Relaxed structures from a DFT study of an O vacancy near the interface of amorphous HfO2 on amorphous InGaZnO4

They can include metastable forms and reference structures, such as a clean host or a free molecule. Learned potentials proposed many of the starting structures, and made any amorphous part.

A periodic cell (Ga20Hf40In20O159Zn20), relaxed in HSE06:
259
Lattice="11 0 0 0 11 0 0 0 26.3517" pbc="T T T"
O 7.811 1.112 0.136
In 1.696 9.337 0.211
O 4.371 5.724 0.461
O 3.377 8.254 0.638
O 5.14 10.985 0.552
Ga 0.852 4.344 0.679
Zn 5.189 1.943 0.884
In 9.543 2.141 0.898
O 10.368 5.653 0.919
O 0.149 8.014 1.109
O 7.682 9.773 1.526
O 7.184 5.537 1.65
Zn 6.919 7.784 1.706
O 1.832 5.392 1.918
In 9.703 9.543 1.855
O 0.758 10.308 1.873
In 1.901 1.046 1.985
O 0.721 2.834 1.974
Zn 7.2 0.562 2.061
O 3.619 2.202 2.15
In 3.621 6.683 2.179
In 4.276 9.869 2.186
Ga 8.954 5.568 2.276
Ga 0.598 6.742 2.403
O 8.758 7.51 2.411
O 6.332 2.405 2.537
O 9.159 3.695 2.624
Zn 6.084 4.322 2.602
O 9.178 0.939 2.718
Zn 2.904 3.866 2.812
O 5.259 7.906 2.81
O 1.907 7.816 3.119
O 4.49 4.918 3.424
O 5.838 10.937 3.478
O 10.446 5.927 3.635
Ga 1.372 9.528 3.648
Zn 4.75 1.587 3.667
Zn 8.084 2.489 3.819
In 0.066 3.86 3.763
O 10.385 9.323 3.945
O 1.284 0.56 4.078
O 1.968 4.027 4.521
O 7.671 5.966 4.527
In 10.198 0.444 4.627
In 9.103 7.606 4.559
In 5.769 7.144 4.7
Ga 6.82 10.368 4.898
O 3.662 6.791 4.957
O 7.259 8.63 4.977
O 10.262 2.624 5.191
O 6.881 3.159 5.198
O 8.204 0.586 5.304
O 3.824 1.916 5.366
O 2.119 9.441 5.401
In 3.625 4.768 5.525
Ga 7.276 4.791 5.89
In 2.126 0.639 6.037
Ga 3.014 8.004 6.117
Zn 5.451 2.164 6.248
O 5.644 5.583 6.279
O 5.975 0.081 6.387
O 9.924 7.511 6.477
O 0.019 10.749 6.485
O 4.755 8.451 6.731
Zn 0.401 8.8 6.8
Ga 10.685 3.047 6.939
Ga 7.78 0.958 7.118
O 0.087 4.769 7.416
O 8.336 4.898 7.414
O 1.824 7.439 7.378
Ga 4.898 10.102 7.511
O 1.071 1.927 7.557
O 3.301 4.504 7.561
Ga 9.768 6.087 7.593
Zn 5.575 6.931 7.707
O 3.166 10.727 7.682
O 6.522 2.194 7.815
O 9.245 2.165 7.769
Zn 1.762 5.616 8.08
O 8.49 10.585 8.118
In 10.436 0.382 8.423
O 7.192 7.284 8.691
O 0.61 9.524 8.838
In 7.845 3.455 8.956
Zn 2.06 2.264 9.146
O 5.761 10.381 9.082
Ga 2.389 10.001 9.236
Ga 4.218 4.531 9.252
O 4.528 6.425 9.252
O 10.261 6.665 9.332
In 7.58 9.181 9.291
Zn 5.548 1.377 9.498
O 3.964 2.684 9.549
O 6.13 4.473 10.005
O 3.639 8.899 9.987
O 2.411 5.396 10.098
Ga 10.914 8.321 10.076
O 2.172 0.47 10.258
O 7.222 1.958 10.335
O 10.14 0.892 10.385
In 6.338 6.585 10.544
Ga 3.168 7.131 10.534
O 9.06 3.956 10.611
O 9.291 9.002 10.614
Ga 9.64 5.69 10.79
O 1.378 2.756 10.927
O 1.405 7.888 11.072
O 6.491 8.752 11.099
Ga 4.928 9.832 11.092
O 5.038 0.663 11.314
In 8.398 0.68 11.393
Zn 0.682 0.598 11.559
In 3.39 1.849 11.565
Ga 1.709 4.409 11.621
O 8.182 6.421 11.613
Zn 6.788 3.341 11.724
O 0.018 5.224 11.907
O 4.55 6.725 11.862
O 3.482 3.917 12.161
In 9.89 3.25 12.489
In 8.586 8.433 12.546
O 0.31 9.942 12.565
O 4.237 9.407 12.77
O 7.963 2.169 12.918
Ga 4.463 5.223 12.888
Ga 1.059 8.312 12.958
O 8.114 10.497 13.012
O 10.783 1.55 13.176
O 6.182 4.523 13.152
O 2.636 1.013 13.301
O 10.393 7.48 13.358
O 2.015 6.688 13.452
Zn 5.528 8.26 13.487
O 1.143 3.898 13.586
Zn 7.755 5.792 13.722
O 7.229 7.627 13.834
Zn 10.285 10.713 13.948
O 9.391 4.614 13.991
Hf 0.233 5.723 14.132
Zn 3.272 10.316 14.131
Hf 1.433 2.106 14.463
Hf 7.436 0.969 14.634
O 4.263 5.515 14.714
O 1.851 8.845 14.739
O 5.663 2.254 15.073
Hf 2.993 7.135 15.268
O 4.717 8.208 15.319
Hf 5.669 4.231 15.401
O 8.977 10.888 15.387
O 0.671 0.309 15.507
O 8.443 2.354 15.728
O 7.344 5.187 15.675
O 6.095 10.824 15.715
O 2.879 2.613 15.834
O 1.648 5.659 15.824
O 0.105 2.785 15.931
O 10.205 6.006 15.914
O 3.345 10.737 16.037
Hf 9.187 4.267 16.199
Hf 4.524 1.253 16.514
Hf 10.012 1.153 16.577
Hf 1.312 9.726 16.706
Hf 5.849 9.029 16.771
O 7.521 8.032 16.93
O 2.406 7.849 17.133
O 10.811 8.249 17.132
O 5.382 4.273 17.332
Hf 0.599 6.399 17.444
Hf 1.759 3.339 17.471
O 10.878 4.326 17.654
O 10.484 10.591 17.808
O 5.099 7.397 17.903
O 5.842 1.459 18.03
O 8.308 4.606 17.965
Hf 9.044 8.738 18.135
O 3.465 2.27 18.247
Hf 6.745 6.094 18.156
O 9.334 1.96 18.302
O 2.261 10.249 18.339
O 2.097 5.135 18.548
O 5.097 9.908 18.502
O 7.957 10.38 18.548
O 1.031 1.961 18.641
Hf 3.545 8.487 19.001
Hf 5.204 3.199 19.145
O 8.124 7.169 19.199
Hf 9.824 3.755 19.306
O 10.581 6.121 19.321
Hf 9.674 0.389 19.637
Hf 6.304 0.24 19.732
Hf 2.553 0.825 19.669
O 5.833 5.269 19.694
O 1.66 7.758 19.675
O 9.979 8.968 19.967
O 6.823 2.488 20.158
O 4.544 1.255 20.358
Hf 1.368 5.755 20.367
O 0.526 0.153 20.606
O 8.64 4.749 20.555
O 4.249 7.57 20.644
O 2.989 9.901 20.603
O 9.711 2.171 20.75
O 0.419 4.017 20.717
O 4.162 3.809 20.787
O 8.094 0.175 20.898
Hf 9.249 6.667 20.917
Hf 0.806 9.105 21.024
O 2.266 1.976 21.372
O 5.978 9.913 21.413
Hf 4.653 5.698 21.583
Hf 7.489 3.534 21.728
O 0.156 7.023 21.74
O 7.895 7.825 21.837
Hf 0.38 2.216 21.866
O 2.533 5.912 21.978
Hf 4.186 9.203 22.238
Hf 4.106 2.307 22.319
O 6.496 5.207 22.271
Hf 7.902 9.78 22.364
O 2.078 8.666 22.593
O 10.039 9.569 22.572
O 4.041 0.195 22.842
O 6.14 2.401 22.876
O 8.933 5.668 22.864
O 5.098 7.388 23.064
O 8.671 2.905 23.239
O 4.134 4.257 23.204
Hf 1.537 6.945 23.447
O 0.572 0.816 23.461
O 0.375 3.382 23.514
Hf 7.196 6.756 23.529
O 8.465 0.143 24.026
O 7.245 8.8 24.059
O 3.202 2.066 24.263
Hf 9.675 4.407 24.301
Hf 10.342 10.432 24.372
O 3.941 9.244 24.495
O 6.075 0.326 24.645
Hf 7.259 2.016 24.595
O 0.08 6.019 24.593
O 2.96 6.323 24.68
O 5.832 5.812 24.849
Hf 4.084 0.207 24.869
O 0.586 8.637 24.879
Hf 1.187 2.058 25.003
Hf 4.018 4.379 25.169
O 8.455 6.375 25.249
Hf 4.567 7.443 25.369
O 8.205 3.639 25.571
O 5.523 3.02 25.689
Hf 10.133 7.29 25.831
Hf 7.213 9.991 25.787
O 10.752 0.811 25.931
O 10.706 3.357 25.925
O 9.267 9.245 25.87
O 2.247 3.693 25.982
O 2.339 0.383 26.105
Zn 7.011 5.055 26.16
O 6.15 8.307 26.334

A periodic cell (Ga20Hf40In20O159Zn20), relaxed in HSE06:
259
Lattice="11 0 0 0 11 0 0 0 26.3517" pbc="T T T"
O 6.122 8.331 0.003
O 7.798 1.11 0.136
In 1.702 9.324 0.204
O 4.359 5.722 0.427
O 5.112 10.986 0.547
O 3.396 8.263 0.636
Ga 0.834 4.385 0.675
Zn 5.173 1.954 0.899
In 9.5 2.193 0.89
O 10.339 5.627 0.872
O 0.175 7.988 1.137
O 7.671 9.793 1.543
O 7.156 5.469 1.671
Zn 6.925 7.708 1.666
In 1.771 1.115 1.899
O 1.819 5.401 1.941
In 9.711 9.518 1.887
O 0.835 10.275 1.905
O 0.682 2.896 1.965
Zn 7.249 0.594 2.107
In 4.421 9.784 2.12
O 3.558 2.13 2.152
Ga 8.957 5.556 2.227
In 3.643 6.629 2.164
O 8.74 7.463 2.331
O 6.294 2.344 2.523
Ga 0.651 6.802 2.489
O 9.151 3.705 2.641
O 9.226 0.964 2.707
Zn 2.907 3.829 2.827
Zn 6.196 4.25 2.789
O 5.285 7.845 2.792
O 2.018 7.803 3.151
O 4.501 4.866 3.437
Ga 2.068 9.665 3.464
O 5.818 10.897 3.481
O 10.448 5.956 3.629
Zn 4.745 1.568 3.655
In 0.063 3.893 3.77
O 10.12 9.311 3.941
Zn 8.286 2.426 3.968
O 1.353 0.618 4.052
O 1.959 4.023 4.529
O 7.644 5.958 4.528
In 9.049 7.605 4.543
In 10.284 0.308 4.585
In 5.755 7.116 4.712
Ga 6.841 10.354 4.887
O 3.685 6.762 5
O 7.204 8.604 5.01
O 6.897 3.183 5.121
O 10.228 2.614 5.161
O 8.243 0.575 5.284
O 2.395 9.553 5.319
O 3.86 1.976 5.361
In 3.634 4.725 5.534
Ga 7.282 4.783 5.9
In 2.176 0.651 6.022
Ga 3.041 8.03 6.107
Zn 5.508 2.163 6.213
O 5.647 5.537 6.312
O 5.999 0.08 6.376
O 9.877 7.487 6.481
O 0.101 10.685 6.469
O 4.765 8.435 6.784
Zn 0.341 8.757 6.818
Ga 10.681 3.034 6.912
Ga 7.806 0.924 7.11
O 1.79 7.462 7.307
O 0.085 4.758 7.397
O 8.345 4.865 7.416
O 1.07 1.916 7.532
Ga 4.918 10.104 7.509
O 3.278 4.51 7.572
Ga 9.76 6.07 7.597
Zn 5.594 6.911 7.716
O 3.2 10.763 7.707
O 9.264 2.136 7.759
O 6.558 2.184 7.791
Zn 1.751 5.636 8.055
O 8.53 10.543 8.086
In 10.467 0.366 8.403
O 7.215 7.258 8.701
O 0.625 9.514 8.849
In 7.857 3.435 8.958
Zn 2.061 2.27 9.125
O 5.797 10.383 9.073
Ga 2.404 10.011 9.234
Ga 4.21 4.532 9.253
O 4.537 6.419 9.264
O 10.28 6.656 9.33
In 7.597 9.165 9.283
Zn 5.55 1.375 9.483
O 3.967 2.682 9.537
O 6.136 4.461 10.012
O 3.648 8.902 9.989
O 2.404 5.412 10.089
Ga 10.926 8.316 10.089
O 2.161 0.476 10.255
O 7.223 1.946 10.33
O 10.138 0.873 10.367
Ga 3.177 7.135 10.544
O 9.078 3.948 10.602
In 6.345 6.573 10.551
O 9.298 8.987 10.617
Ga 9.646 5.686 10.786
O 1.377 2.765 10.906
O 1.416 7.89 11.086
O 6.501 8.747 11.095
Ga 4.942 9.83 11.093
O 5.03 0.663 11.297
In 8.403 0.672 11.39
Zn 0.672 0.592 11.55
In 3.382 1.849 11.552
Ga 1.707 4.415 11.605
O 8.189 6.409 11.617
Zn 6.774 3.331 11.72
O 0.021 5.227 11.91
O 4.554 6.728 11.872
O 3.481 3.923 12.141
In 9.888 3.25 12.488
In 8.589 8.429 12.549
O 0.31 9.943 12.57
O 4.25 9.415 12.773
O 7.961 2.166 12.913
Ga 4.458 5.221 12.89
Ga 1.062 8.316 12.968
O 8.122 10.496 13.015
O 10.786 1.551 13.168
O 6.176 4.516 13.153
O 2.645 1.02 13.302
O 10.397 7.48 13.362
O 2.018 6.69 13.461
Zn 5.528 8.253 13.489
O 1.149 3.897 13.583
Zn 7.755 5.785 13.713
O 7.231 7.621 13.832
Zn 10.283 10.716 13.95
O 9.395 4.611 13.991
Hf 0.237 5.721 14.131
Zn 3.279 10.321 14.132
Hf 1.435 2.108 14.461
Hf 7.438 0.973 14.637
O 4.259 5.514 14.716
O 1.855 8.85 14.742
O 5.664 2.257 15.079
Hf 2.992 7.135 15.274
O 4.717 8.207 15.322
Hf 5.669 4.234 15.403
O 8.979 10.895 15.393
O 0.67 0.313 15.511
O 8.445 2.359 15.729
O 7.345 5.188 15.666
O 6.097 10.829 15.719
O 2.878 2.615 15.836
O 1.648 5.658 15.831
O 0.107 2.79 15.93
O 10.205 6.011 15.911
O 3.352 10.738 16.04
Hf 9.184 4.274 16.198
Hf 4.522 1.259 16.519
Hf 10.014 1.16 16.583
Hf 1.309 9.729 16.708
Hf 5.841 9.037 16.775
O 7.514 8.045 16.936
O 2.4 7.854 17.137
O 10.805 8.256 17.136
O 5.385 4.282 17.336
Hf 0.591 6.404 17.445
Hf 1.755 3.347 17.469
O 10.871 4.331 17.655
O 10.477 10.598 17.816
O 5.09 7.405 17.908
O 5.837 1.465 18.038
O 8.302 4.619 17.962
Hf 9.038 8.749 18.141
Hf 6.737 6.104 18.164
O 9.329 1.97 18.307
O 3.462 2.281 18.25
O 2.257 10.258 18.34
O 5.094 9.915 18.512
O 1.027 1.966 18.636
O 2.089 5.144 18.55
O 7.952 10.392 18.56
Hf 3.538 8.496 19.007
Hf 5.2 3.207 19.147
O 8.116 7.181 19.204
Hf 9.812 3.767 19.307
O 10.573 6.13 19.321
Hf 9.661 0.4 19.645
Hf 6.298 0.247 19.744
Hf 2.544 0.836 19.672
O 5.824 5.282 19.7
O 1.654 7.768 19.68
O 9.971 8.975 19.976
O 6.816 2.496 20.167
O 4.536 1.264 20.363
Hf 1.36 5.765 20.368
O 0.514 0.165 20.609
O 8.627 4.761 20.554
O 2.977 9.912 20.608
O 0.412 4.025 20.712
O 4.244 7.584 20.653
O 9.694 2.186 20.759
O 4.155 3.819 20.787
O 8.088 0.179 20.913
Hf 9.24 6.678 20.921
Hf 0.798 9.116 21.027
O 2.255 1.986 21.376
O 5.969 9.924 21.43
Hf 4.649 5.708 21.588
Hf 7.487 3.544 21.737
O 0.148 7.032 21.741
O 7.889 7.835 21.846
Hf 0.369 2.232 21.867
O 2.525 5.924 21.978
Hf 4.175 9.213 22.244
Hf 4.1 2.318 22.317
O 6.491 5.215 22.276
Hf 7.895 9.784 22.383
O 2.064 8.679 22.598
O 10.032 9.578 22.592
O 4.023 0.21 22.846
O 6.133 2.405 22.882
O 8.931 5.674 22.862
O 5.091 7.4 23.076
O 4.126 4.269 23.198
O 8.656 2.926 23.263
Hf 1.52 6.956 23.447
O 0.554 0.829 23.468
O 0.366 3.402 23.509
Hf 7.205 6.756 23.544
O 8.462 0.153 24.045
O 7.258 8.798 24.085
O 3.202 2.092 24.276
Hf 9.656 4.43 24.33
Hf 10.338 10.439 24.392
O 3.927 9.254 24.492
Hf 7.254 2.013 24.603
O 0.07 6.035 24.6
O 6.064 0.327 24.657
O 2.946 6.331 24.675
O 5.839 5.818 24.849
Hf 4.073 0.217 24.869
O 0.577 8.642 24.892
Hf 1.17 2.081 24.994
Hf 3.992 4.375 25.162
O 8.455 6.352 25.251
Hf 4.564 7.441 25.348
O 8.205 3.62 25.615
O 5.518 3.041 25.704
Hf 7.217 10.004 25.817
O 10.706 3.361 25.911
Hf 10.121 7.284 25.863
O 9.272 9.252 25.902
O 10.765 0.825 25.96
O 2.232 3.706 25.994
O 2.338 0.39 26.117
Zn 6.921 4.972 26.195

A periodic cell (Ga20Hf40In20O159Zn20, charge +1, net moment 1 μB), relaxed in HSE06:
259
Lattice="11 0 0 0 11 0 0 0 26.3517" pbc="T T T"
O 7.88 1.149 0.104
O 6.118 8.347 0.067
In 1.833 9.333 0.208
O 4.409 5.684 0.406
O 4.994 0.061 0.466
Ga 0.863 4.32 0.633
O 3.516 8.247 0.697
Zn 5.091 1.969 0.934
In 9.64 2.088 0.907
O 10.415 5.671 0.938
O 0.172 8.169 1.202
Zn 6.908 7.25 1.496
O 7.375 9.906 1.585
O 7.187 5.265 1.703
In 5.081 9.491 1.764
O 0.609 2.865 1.939
O 1.85 5.311 1.865
In 9.454 9.453 1.854
Zn 7.384 0.766 2.042
In 1.718 1.136 2.142
O 3.517 2.128 2.185
In 3.649 6.553 2.166
O 1.926 10.154 2.156
Ga 8.969 5.417 2.264
Ga 0.573 6.657 2.335
O 8.698 7.441 2.287
O 9.457 0.545 2.504
O 6.238 2.192 2.604
O 9.121 3.518 2.657
O 5.385 7.65 2.742
Zn 2.939 3.826 2.881
Zn 6.22 4.129 3.038
O 1.935 7.521 3.183
O 4.496 4.87 3.459
O 10.385 5.857 3.581
Ga 1.43 9.199 3.646
O 5.391 10.617 3.553
Zn 4.63 1.399 3.668
In 0.099 3.798 3.824
O 10.49 9.212 3.841
O 1.088 1.003 4.161
Zn 8.276 2.573 4.231
O 1.97 4.099 4.546
O 7.664 5.987 4.537
In 9.12 7.545 4.524
In 10.186 0.281 4.597
In 5.811 7.237 4.747
Ga 6.717 10.393 4.793
O 7.334 8.704 4.88
O 3.726 6.898 4.956
O 8.143 0.681 5.128
O 6.717 3.368 5.066
O 10.046 2.772 5.247
O 2.29 9.576 5.219
O 3.78 1.868 5.352
In 3.624 4.892 5.538
In 2.077 0.684 6.006
Ga 7.243 4.889 5.961
Ga 3.05 8.128 6.096
Zn 5.365 2.267 6.228
O 6.003 0.137 6.335
O 5.638 5.694 6.328
O 9.884 7.488 6.468
O 0.012 10.661 6.451
O 4.795 8.535 6.716
Zn 0.317 8.758 6.908
Ga 10.596 3.095 6.993
Ga 7.707 0.947 7.087
O 1.823 7.509 7.295
O 8.329 4.891 7.441
O 0.065 4.8 7.473
Ga 4.887 10.197 7.481
O 0.969 1.924 7.555
O 3.286 4.568 7.557
Ga 9.733 6.108 7.641
O 3.121 10.72 7.647
O 6.489 2.258 7.744
O 9.171 2.148 7.768
Zn 5.544 7.026 7.756
O 8.476 10.553 8.006
Zn 1.748 5.677 8.074
In 10.396 0.389 8.398
O 7.198 7.306 8.705
O 0.575 9.536 8.857
In 7.799 3.461 8.973
O 5.765 10.455 9.038
Zn 2.002 2.289 9.13
Ga 2.367 10.027 9.227
Ga 4.188 4.568 9.262
O 4.508 6.469 9.277
In 7.557 9.22 9.283
O 10.239 6.712 9.36
Zn 5.491 1.421 9.487
O 3.914 2.712 9.519
O 6.09 4.495 10.021
O 3.621 8.936 9.989
O 2.387 5.44 10.094
Ga 10.883 8.367 10.134
O 2.125 0.499 10.238
O 7.171 1.967 10.322
O 10.085 0.9 10.365
O 9.028 3.978 10.615
In 6.325 6.611 10.558
Ga 3.155 7.169 10.561
O 9.25 9.049 10.632
Ga 9.614 5.711 10.803
O 1.34 2.786 10.918
O 1.394 7.921 11.092
O 6.454 8.791 11.083
Ga 4.893 9.861 11.11
O 4.99 0.688 11.3
In 8.348 0.684 11.387
Zn 0.63 0.616 11.537
In 3.342 1.873 11.55
Ga 1.685 4.439 11.609
O 8.162 6.448 11.63
Zn 6.753 3.353 11.731
O 10.995 5.243 11.914
O 4.539 6.753 11.887
O 3.464 3.944 12.132
In 9.861 3.261 12.485
In 8.568 8.46 12.568
O 0.281 9.957 12.555
O 4.209 9.423 12.78
O 7.938 2.183 12.907
Ga 4.444 5.234 12.892
Ga 1.046 8.337 12.975
O 8.071 10.52 13.024
O 10.768 1.568 13.174
O 6.166 4.537 13.167
O 2.622 1.034 13.302
O 10.379 7.502 13.365
O 2.002 6.705 13.453
Zn 5.501 8.261 13.475
O 1.139 3.919 13.586
Zn 7.742 5.814 13.731
O 7.207 7.647 13.845
O 9.376 4.627 13.996
Zn 10.278 10.732 13.95
Hf 0.221 5.739 14.128
Zn 3.255 10.344 14.135
Hf 1.42 2.129 14.456
Hf 7.424 0.976 14.63
O 4.245 5.516 14.72
O 1.839 8.862 14.744
O 5.655 2.263 15.076
Hf 2.986 7.143 15.263
O 4.711 8.211 15.319
Hf 5.664 4.241 15.396
O 8.965 10.891 15.389
O 0.661 0.316 15.51
O 8.44 2.363 15.719
O 7.335 5.207 15.693
O 6.086 10.835 15.723
O 2.871 2.615 15.838
O 1.644 5.672 15.82
O 0.096 2.788 15.934
O 10.2 6.018 15.916
O 3.338 10.742 16.046
Hf 9.186 4.274 16.192
Hf 4.522 1.258 16.516
Hf 10.001 1.157 16.57
Hf 1.317 9.738 16.705
Hf 5.848 9.034 16.759
O 7.529 8.058 16.933
O 2.409 7.858 17.134
O 10.815 8.261 17.14
O 5.383 4.28 17.335
Hf 0.603 6.407 17.435
Hf 1.763 3.34 17.471
O 10.89 4.338 17.643
O 10.479 10.601 17.824
O 5.104 7.402 17.902
O 5.848 1.462 18.035
O 8.318 4.616 17.967
Hf 6.753 6.099 18.14
Hf 9.052 8.752 18.138
O 9.34 1.983 18.293
O 3.471 2.269 18.25
O 2.264 10.254 18.348
O 2.113 5.135 18.541
O 5.109 9.912 18.508
O 7.974 10.4 18.577
O 1.037 1.973 18.664
Hf 3.554 8.492 18.991
Hf 5.216 3.204 19.131
O 8.131 7.176 19.19
Hf 9.838 3.784 19.294
O 10.605 6.115 19.322
Hf 9.672 0.426 19.633
Hf 6.316 0.242 19.732
Hf 2.553 0.833 19.67
O 5.852 5.277 19.694
O 1.68 7.756 19.683
O 9.987 8.903 19.995
O 6.833 2.491 20.159
O 4.553 1.262 20.36
Hf 1.397 5.75 20.357
O 0.511 0.15 20.613
O 8.663 4.78 20.555
O 4.271 7.586 20.648
O 2.984 9.898 20.611
O 9.707 2.204 20.733
O 0.438 4.024 20.72
O 4.168 3.818 20.772
O 8.115 0.177 20.928
Hf 9.271 6.707 20.892
Hf 0.825 9.103 21.019
O 2.27 1.968 21.392
O 5.995 9.908 21.422
Hf 4.697 5.705 21.57
Hf 7.535 3.537 21.705
O 0.179 7.014 21.747
Hf 0.378 2.24 21.858
O 7.911 7.83 21.859
O 2.559 5.918 21.978
Hf 4.2 9.193 22.219
Hf 4.133 2.317 22.284
O 6.536 5.207 22.273
Hf 7.913 9.773 22.375
O 2.076 8.669 22.615
O 10.047 9.543 22.624
O 4.051 0.199 22.805
O 6.178 2.423 22.884
O 8.972 5.67 22.876
O 5.1 7.367 23.074
O 8.755 2.866 23.186
O 4.17 4.272 23.182
Hf 1.536 6.934 23.421
O 0.534 0.822 23.468
O 0.434 3.396 23.507
Hf 7.261 6.733 23.555
O 8.497 0.129 24.069
O 7.23 8.803 24.094
O 3.261 2.112 24.259
Hf 9.719 4.407 24.27
Hf 10.393 10.412 24.397
Hf 7.346 2.007 24.534
O 3.979 9.229 24.488
O 6.106 0.355 24.633
O 0.107 6.026 24.638
O 2.957 6.314 24.696
Hf 4.086 0.214 24.815
O 5.909 5.835 24.865
O 0.588 8.649 24.935
Hf 1.226 2.016 24.997
Hf 3.974 4.337 25.132
O 8.496 6.49 25.272
Hf 4.591 7.39 25.288
O 8.188 3.688 25.455
Hf 7.24 10.042 25.749
O 5.527 3.08 25.773
O 2.313 0.319 25.925
O 10.701 3.334 25.894
Hf 10.164 7.307 25.878
O 10.839 0.758 26.017
O 2.249 3.643 25.971
O 9.239 9.292 25.984
Zn 6.754 4.737 26.23
